Relaxed surfaces of TbH3S3 (P63/m)

Miller indices refer to the conventional cell with roughly a = 7.9 Å, c = 4.1 Å. A slab's termination, or an adsorbate's site, needn't be the most stable one. Unless it was free, the lattice is the bulk crystal's, which may come from another functional.

A (10-10) slab (12 H, 12 S and 4 Tb atoms), relaxed in r2SCAN:
28
Lattice="4.1729 0 0 0 7.8346 0 0 0 27.7895" pbc="T T F"
H 3.13 1.962 7.585
S 3.13 3.295 7.759
H 3.13 6.453 7.939
H 1.043 0.341 8.739
S 3.13 6.032 9.216
Tb 1.043 3.977 9.519
S 1.043 1.077 9.859
S 3.13 3.089 11.291
Tb 3.13 0.116 11.603
S 1.043 5.962 11.672
H 3.13 3.838 12.405
H 1.043 5.46 12.915
H 1.043 2.426 13.205
S 1.043 1.091 13.342
S 3.13 6.743 14.447
H 3.13 5.409 14.584
H 3.13 2.375 14.875
H 1.043 3.997 15.384
S 3.13 1.872 16.118
Tb 1.043 7.718 16.186
S 1.043 4.745 16.499
S 3.13 6.758 17.931
Tb 3.13 3.857 18.27
S 1.043 1.802 18.574
H 3.13 7.494 19.05
H 1.043 1.382 19.851
S 1.043 4.54 20.03
H 1.043 5.873 20.205

A (11-20) slab (18 H, 18 S and 6 Tb atoms), relaxed in r2SCAN with the first 16 atoms held:
42
Lattice="4.1729 0 0 0 13.5698 0 0 0 28.1998" pbc="T T F"
S 3.13 2.172 12.106
S 1.043 4.613 12.176
H 3.13 7.556 12.586
H 1.043 5.859 12.675
S 1.043 12.99 13.025
S 1.043 9.537 13.181
H 1.043 8.482 14.01
Tb 1.043 2.262 14.1
Tb 3.13 11.308 14.1
H 3.13 5.088 14.189
S 3.13 4.033 15.019
S 3.13 0.58 15.175
H 3.13 7.711 15.525
H 1.043 6.014 15.614
S 3.13 8.956 16.024
S 1.043 11.398 16.093
H 3.13 8.219 7.5
H 1.043 6.07 7.694
S 3.13 9.275 8.331
S 1.043 6.213 9.029
S 1.043 3.054 9.054
H 1.043 1.827 9.6
Tb 1.043 8.946 10.193
H 3.13 11.845 10.153
Tb 3.13 4.52 10.254
S 3.13 10.831 11.036
S 3.13 7.319 11.266
H 3.13 0.94 11.576
H 1.043 12.81 11.696
H 3.13 0.76 16.503
H 1.043 12.629 16.624
S 1.043 6.251 16.934
S 1.043 2.739 17.164
Tb 1.043 9.05 17.946
H 1.043 1.725 18.047
Tb 3.13 4.624 18.007
H 3.13 11.743 18.599
S 3.13 10.515 19.146
S 3.13 7.357 19.17
S 1.043 4.295 19.868
H 3.13 7.5 20.506
H 1.043 5.35 20.7

A (12-30) slab (24 H, 24 S and 8 Tb atoms), relaxed in r2SCAN with the first 28 atoms held:
56
Lattice="4.1729 0 0 0 20.7283 0 0 0 28.3188" pbc="T T F"
S 1.043 20.696 11.931
H 3.13 5.754 12.004
Tb 1.043 2.961 12.45
H 3.13 15.277 12.527
S 1.043 12.31 12.681
S 1.043 17.334 12.737
H 3.13 8.581 12.819
H 1.043 13.627 12.935
S 3.13 4.874 13.017
S 3.13 9.899 13.074
H 1.043 6.932 13.228
Tb 3.13 19.248 13.305
S 3.13 1.513 13.823
H 1.043 16.455 13.751
S 1.043 7.37 14.496
H 3.13 13.157 14.568
Tb 1.043 10.364 15.014
H 3.13 1.951 15.091
S 1.043 19.713 15.245
S 1.043 4.009 15.302
H 3.13 15.984 15.383
H 1.043 0.302 15.5
S 3.13 12.277 15.582
S 3.13 17.302 15.638
H 1.043 14.335 15.792
Tb 3.13 5.922 15.869
H 1.043 3.13 16.315
S 3.13 8.916 16.387
H 3.13 14.984 7.4
H 1.043 12.895 8.002
S 3.13 16.172 8.027
S 1.043 13.289 9.286
H 3.13 19.051 9.356
S 1.043 10.19 9.908
Tb 1.043 16.194 9.917
H 3.13 1.724 9.952
S 3.13 18.201 10.398
S 3.13 2.921 10.563
H 1.043 9.094 10.685
H 1.043 20.274 10.659
Tb 3.13 11.858 10.808
S 3.13 14.796 11.275
S 1.043 14.816 17.044
Tb 1.043 17.754 17.511
H 3.13 20.518 17.634
H 3.13 9.338 17.66
S 1.043 5.963 17.756
S 1.043 11.411 17.921
H 1.043 7.159 18.367
Tb 3.13 13.417 18.401
S 3.13 19.422 18.411
H 1.043 10.561 18.963
S 3.13 16.323 19.033
S 1.043 13.44 20.292
H 3.13 16.717 20.317
H 1.043 14.628 20.919

A (21-30) slab (24 H, 24 S and 8 Tb atoms), relaxed in r2SCAN with the first 26 atoms held:
56
Lattice="4.1729 0 0 0 20.7283 0 0 0 28.0842" pbc="T T F"
H 1.043 7.605 11.71
S 1.043 17.479 11.743
S 3.13 3.047 11.86
Tb 3.13 10.364 12.332
H 1.043 18.608 12.468
H 3.13 20.291 12.701
H 1.043 4.879 12.819
H 3.13 6.562 13.052
Tb 1.043 14.806 13.187
S 1.043 1.395 13.66
S 3.13 7.691 13.777
H 3.13 17.565 13.809
S 3.13 12.952 13.925
S 1.043 4.815 14.159
H 1.043 0.203 14.275
S 1.043 10.076 14.307
S 3.13 16.372 14.424
Tb 3.13 2.961 14.897
H 1.043 11.205 15.033
H 3.13 12.888 15.265
H 1.043 18.205 15.383
H 3.13 19.888 15.616
Tb 1.043 7.403 15.752
S 1.043 14.721 16.224
S 3.13 0.288 16.341
H 3.13 10.162 16.374
H 1.043 19.771 7.618
H 3.13 1.218 7.859
S 1.043 16.556 8.372
H 1.043 15.247 8.678
S 3.13 2.09 8.882
S 1.043 19.66 8.956
Tb 3.13 17.759 9.832
H 1.043 12.223 10.093
H 3.13 14.007 10.419
Tb 1.043 1.383 10.632
S 1.043 8.831 11.109
H 3.13 4.226 11.211
S 3.13 15.107 11.185
S 1.043 12.158 11.436
S 3.13 20.308 11.361
S 3.13 5.609 16.648
S 1.043 18.187 16.724
S 1.043 2.66 16.899
H 1.043 13.541 16.873
S 3.13 8.936 16.975
Tb 3.13 16.384 17.453
H 1.043 3.76 17.665
H 3.13 5.544 17.991
Tb 1.043 0.008 18.252
S 3.13 18.835 19.128
S 1.043 15.678 19.202
H 3.13 2.52 19.406
S 3.13 1.211 19.712
H 1.043 16.549 20.225
H 3.13 18.724 20.466
